Relaxed point defects in MgAu (Pm-3m)

Each is one defect in a periodic cell, named by the atoms that it adds and removes. Nearby atoms may have rearranged, and its site needn't be the most stable one. Unless it was free, the lattice is the bulk crystal's, which may come from another functional.

One Mg vacancy (Au27Mg26), relaxed in r2SCAN:
53
Lattice="9.8138 0 0 0 9.8138 0 0 0 9.8138" pbc="T T T"
Mg 3.272 0 0
Mg 6.542 0 0
Mg 0 3.272 0
Mg 3.258 3.258 0
Mg 6.556 3.258 0
Mg 0 6.542 0
Mg 3.258 6.556 0
Mg 6.556 6.556 0
Au 1.568 1.568 1.568
Au 4.907 1.637 1.637
Au 8.245 1.568 1.568
Au 1.637 4.907 1.637
Au 4.907 4.907 1.636
Au 8.177 4.907 1.637
Au 1.568 8.245 1.568
Au 4.907 8.177 1.637
Au 8.245 8.245 1.568
Mg 0 0 3.272
Mg 3.258 0 3.258
Mg 6.556 0 3.258
Mg 0 3.258 3.258
Mg 3.251 3.251 3.251
Mg 6.563 3.251 3.251
Mg 0 6.556 3.258
Mg 3.251 6.563 3.251
Mg 6.563 6.563 3.251
Au 1.637 1.637 4.907
Au 4.907 1.636 4.907
Au 8.177 1.637 4.907
Au 1.636 4.907 4.907
Au 4.907 4.907 4.907
Au 8.178 4.907 4.907
Au 1.637 8.177 4.907
Au 4.907 8.178 4.907
Au 8.177 8.177 4.907
Mg 0 0 6.542
Mg 3.258 0 6.556
Mg 6.556 0 6.556
Mg 0 3.258 6.556
Mg 3.251 3.251 6.563
Mg 6.563 3.251 6.563
Mg 0 6.556 6.556
Mg 3.251 6.563 6.563
Mg 6.563 6.563 6.563
Au 1.568 1.568 8.245
Au 4.907 1.637 8.177
Au 8.245 1.568 8.245
Au 1.637 4.907 8.177
Au 4.907 4.907 8.178
Au 8.177 4.907 8.177
Au 1.568 8.245 8.245
Au 4.907 8.177 8.177
Au 8.245 8.245 8.245

One Au vacancy (Au26Mg27), relaxed in r2SCAN:
53
Lattice="9.8138 0 0 0 9.8138 0 0 0 9.8138" pbc="T T T"
Mg 0.041 0.041 0.041
Mg 3.231 0.041 0.041
Mg 6.543 0.002 0.002
Mg 0.041 3.231 0.041
Mg 3.231 3.231 0.041
Mg 6.543 3.269 0.002
Mg 0.002 6.543 0.002
Mg 3.269 6.543 0.002
Au 4.911 1.636 1.636
Au 8.174 1.636 1.636
Au 1.636 4.911 1.636
Au 4.916 4.916 1.636
Au 8.169 4.916 1.636
Au 1.636 8.174 1.636
Au 4.916 8.169 1.636
Au 8.169 8.169 1.636
Mg 0.041 0.041 3.231
Mg 3.231 0.041 3.231
Mg 0.041 3.231 3.231
Mg 3.231 3.231 3.231
Mg 6.543 0.002 3.269
Mg 6.543 3.269 3.269
Mg 0.002 6.543 3.269
Mg 3.269 6.543 3.269
Mg 6.543 6.543 3.291
Au 1.636 1.636 4.911
Au 4.916 1.636 4.916
Au 8.169 1.636 4.916
Au 1.636 4.916 4.916
Au 4.874 4.874 4.874
Au 8.211 4.874 4.874
Au 1.636 8.169 4.916
Au 4.874 8.211 4.874
Au 8.211 8.211 4.874
Mg 0.002 0.002 6.543
Mg 3.269 0.002 6.543
Mg 0.002 3.269 6.543
Mg 3.269 3.269 6.543
Mg 6.543 3.291 6.543
Mg 3.291 6.543 6.543
Mg 6.543 6.543 6.543
Mg 9.794 6.543 6.543
Mg 6.543 9.794 6.543
Au 1.636 1.636 8.174
Au 4.916 1.636 8.169
Au 8.169 1.636 8.169
Au 1.636 4.916 8.169
Au 4.874 4.874 8.211
Au 8.211 4.874 8.211
Au 1.636 8.169 8.169
Au 4.874 8.211 8.211
Au 8.211 8.211 8.211
Mg 6.543 6.543 9.794
